Relaxed crystal structures

Na2MnFe2(PO4)3 (C2/c), relaxed in r2SCAN+U:
{"group": "C2/c", "cell": {"a": 11.897, "b": 12.506, "c": 6.535, "beta": 114.01}, "sites": [["Na", "4a", 0, 0, 0], ["Na", "4e", 0, 0.4817, 0.25], ["Mn", "4e", 0, 0.7698, 0.25], ["Fe", "8f", 0.221, 0.3374, 0.627], ["P", "4e", 0, 0.2123, 0.25], ["P", "8f", 0.2347, 0.3936, 0.1191], ["O", "8f", 0.0432, 0.2841, 0.4615], ["O", "8f", 0.1011, 0.1373, 0.2478], ["O", "8f", 0.1285, 0.096, 0.8299], ["O", "8f", 0.1636, 0.3359, 0.8921], ["O", "8f", 0.1706, 0.4978, 0.6059], ["O", "8f", 0.2223, 0.326, 0.3085]]}

MnFe3O2(PO4)2 (C2), relaxed in r2SCAN+U:
{"group": "C2", "cell": {"a": 7.66, "b": 7.668, "c": 14.495, "beta": 121.43}, "sites": [["Fe", "4c", -0.0005, 0, 0.1244], ["Fe", "4c", -0.001, 0.0004, 0.3735], ["Fe", "4c", 0.7504, 0.2505, 0.1252], ["Mn", "4c", 0.2532, 0.2502, 0.377], ["P", "2a", 0, 0.3757, 0], ["P", "4c", 0.0012, 0.6262, 0.2492], ["P", "2b", 0, 0.3707, 0.5], ["O", "2a", 0, 0.8898, 0], ["O", "4c", -0.0054, 0.106, 0.2495], ["O", "2b", 0, 0.8966, 0.5], ["O", "4c", 0.9654, 0.2576, 0.0749], ["O", "4c", 0.0325, 0.743, 0.1728], ["O", "4c", 0.9701, 0.7443, 0.325], ["O", "4c", 0.0289, 0.2538, 0.423], ["O", "4c", 0.6873, 0.9955, 0.0602], ["O", "4c", 0.3129, 0.0063, 0.1895], ["O", "4c", 0.6885, 0.0074, 0.309], ["O", "4c", 0.3118, 0.9895, 0.4402]]}

MnFe3O2(PO4)2 (P-1), relaxed in r2SCAN+U:
{"group": "P-1", "cell": {"a": 5.332, "b": 5.517, "c": 7.243, "alpha": 112.04, "beta": 111.32, "gamma": 90.03}, "sites": [["Fe", "1a", 0, 0, 0], ["Fe", "1b", 0, 0, 0.5], ["Mn", "1c", 0, 0.5, 0], ["Fe", "1f", 0.5, 0, 0.5], ["P", "2i", 0.6268, 0.3733, 0.2543], ["O", "2i", 0.114, 0.9012, 0.2515], ["O", "2i", 0.7826, 0.2856, 0.1049], ["O", "2i", 0.7111, 0.2312, 0.409], ["O", "2i", 0.317, 0.2985, 0.1278], ["O", "2i", 0.6888, 0.6773, 0.3668]]}

Mn2Fe4O3(PO4)3 (C2/c), relaxed in r2SCAN+U:
{"group": "C2/c", "cell": {"a": 7.624, "b": 7.669, "c": 21.624, "beta": 121.04}, "sites": [["Mn", "4a", 0, 0, 0], ["Mn", "4c", 0.25, 0.25, 0], ["Fe", "8f", 0.0002, 0.0063, 0.1667], ["Fe", "8f", 0.7508, 0.2546, 0.1665], ["P", "8f", -0.0009, 0.3791, 0.0836], ["P", "4e", 0, 0.6297, 0.25], ["O", "8f", 0.0054, 0.8989, 0.0823], ["O", "4e", 0, 0.1151, 0.25], ["O", "8f", 0.0284, 0.263, 0.0324], ["O", "8f", 0.9696, 0.2619, 0.1354], ["O", "8f", 0.0339, 0.748, 0.1995], ["O", "8f", 0.3106, 0.9972, 0.045], ["O", "8f", 0.6867, 0.9999, 0.1236], ["O", "8f", 0.3128, 0.0098, 0.21]]}

Mn2Fe8O5(PO4)5 (C2/c), relaxed in r2SCAN+U:
{"group": "C2/c", "cell": {"a": 7.617, "b": 7.635, "c": 36.179, "beta": 121.04}, "sites": [["Mn", "4a", 0, 0, 0], ["Mn", "4c", 0.25, 0.25, 0], ["Fe", "8f", 0.0015, 0.0065, 0.1001], ["Fe", "8f", 0.7525, 0.2537, 0.0996], ["Fe", "8f", 0.0008, 0.0051, 0.2], ["Fe", "8f", 0.251, 0.256, 0.1998], ["P", "8f", 0.0002, 0.3791, 0.0501], ["P", "8f", 0.0003, 0.6299, 0.1495], ["P", "4e", 0, 0.3804, 0.25], ["O", "8f", 0.0062, 0.8988, 0.0493], ["O", "8f", 0.001, 0.1166, 0.1501], ["O", "4e", 0, 0.8924, 0.25], ["O", "8f", 0.0286, 0.2624, 0.0194], ["O", "8f", 0.9723, 0.2623, 0.0814], ["O", "8f", 0.035, 0.7468, 0.1192], ["O", "8f", 0.9625, 0.7495, 0.1788], ["O", "8f", 0.0396, 0.2621, 0.2207], ["O", "8f", 0.3118, 0.9973, 0.027], ["O", "8f", 0.6884, 0, 0.0739], ["O", "8f", 0.3147, 0.0078, 0.1258], ["O", "8f", 0.6893, 0.0123, 0.1746], ["O", "8f", 0.3128, 0, 0.225]]}

MnFeO(PO4) (P4122), relaxed in r2SCAN+U:
{"group": "P4_122", "cell": {"a": 5.469, "c": 12.316}, "sites": [["Fe", "4a", 0, 0.7494, 0], ["Mn", "4b", 0.5, 0.7455, 0], ["P", "4c", 0.7588, 0.7588, 0.375], ["O", "4c", 0.2361, 0.2361, 0.375], ["O", "8d", 0.0081, 0.2386, 0.8058], ["O", "8d", 0.4786, 0.2379, 0.8076]]}

MnFe3O2(PO4)2 (C2), relaxed in r2SCAN+U:
{"group": "C2", "cell": {"a": 7.623, "b": 7.645, "c": 28.901, "beta": 121.04}, "sites": [["Mn", "4c", 0.0013, 0, 0.1874], ["Mn", "4c", 0.2514, 0.2501, 0.1874], ["Fe", "4c", 0.0023, 0.0067, 0.3125], ["Fe", "4c", 0.7534, 0.2538, 0.312], ["Fe", "4c", 0.0011, 0.0051, 0.4375], ["Fe", "4c", 0.2513, 0.256, 0.4372], ["Fe", "4c", -0.0001, 0.9942, 0.0624], ["Fe", "4c", 0.2496, 0.7458, 0.0627], ["P", "4c", 0.0013, 0.3791, 0.25], ["P", "4c", 0.0008, 0.6301, 0.3743], ["P", "2b", 0, 0.3803, 0.5], ["P", "4c", 0.0014, 0.6211, 0.1246], ["P", "2a", 0, 0.3711, 0], ["O", "4c", 0.0074, 0.8989, 0.249], ["O", "4c", 0.0015, 0.1167, 0.375], ["O", "2b", 0, 0.8925, 0.5], ["O", "4c", 0.0302, 0.2621, 0.2118], ["O", "4c", 0.973, 0.2624, 0.2891], ["O", "4c", 0.0359, 0.7471, 0.3364], ["O", "4c", 0.9628, 0.7496, 0.4109], ["O", "4c", 0.0398, 0.262, 0.4634], ["O", "4c", 0.313, 0.9971, 0.2211], ["O", "4c", 0.6893, -0.0001, 0.2798], ["O", "4c", 0.3153, 0.0081, 0.3446], ["O", "4c", 0.6897, 0.0125, 0.4057], ["O", "4c", 0.313, -0.0001, 0.4687], ["O", "4c", 0.9953, 0.1013, 0.1257], ["O", "2a", 0, 0.8855, 0], ["O", "4c", 0.9725, 0.7379, 0.163], ["O", "4c", 0.0303, 0.7381, 0.0857], ["O", "4c", 0.9665, 0.2527, 0.0379], ["O", "4c", 0.6897, 0.0029, 0.1537], ["O", "4c", 0.3134, 0.0002, 0.0949], ["O", "4c", 0.6873, 0.9912, 0.0299]]}

MnFe3O2(PO4)2 (P21/c), relaxed in r2SCAN+U:
{"group": "P2_1/c", "cell": {"a": 6.47, "b": 7.563, "c": 7.387, "beta": 90.16}, "sites": [["Mn", "2a", 0, 0, 0], ["Fe", "2b", 0.5, 0, 0], ["Fe", "4e", 0.7433, 0.2097, 0.3432], ["P", "4e", 0.2477, 0.1288, 0.3787], ["O", "4e", 0.2483, 0.0051, 0.2113], ["O", "4e", 0.252, 0.4773, 0.0529], ["O", "4e", 0.7411, 0.1443, 0.0978], ["O", "4e", 0.0546, 0.248, 0.3705], ["O", "4e", 0.4364, 0.2525, 0.3673]]}

MnFe3O2(PO4)2 (P-1), relaxed in r2SCAN+U:
{"group": "P-1", "cell": {"a": 6.007, "b": 7.387, "c": 8.296, "alpha": 75.18, "beta": 89.66, "gamma": 78.74}, "sites": [["Fe", "2i", 0.034, 0.3299, 0.2901], ["Fe", "2i", 0.142, 0.9085, 0.3785], ["Fe", "2i", 0.3312, 0.1209, 0.0606], ["Mn", "2i", 0.457, 0.7077, 0.7019], ["P", "2i", 0.2079, 0.7024, 0.0655], ["P", "2i", 0.3079, 0.2871, 0.6621], ["O", "2i", 0.0035, 0.7072, 0.9521], ["O", "2i", 0.0971, 0.2812, 0.5572], ["O", "2i", 0.1332, 0.8742, 0.622], ["O", "2i", 0.1631, 0.8738, 0.145], ["O", "2i", 0.2394, 0.5172, 0.2097], ["O", "2i", 0.2562, 0.4802, 0.7115], ["O", "2i", 0.2981, 0.1247, 0.3048], ["O", "2i", 0.3469, 0.1212, 0.82], ["O", "2i", 0.4195, 0.709, 0.9625], ["O", "2i", 0.5232, 0.2756, 0.5599]]}
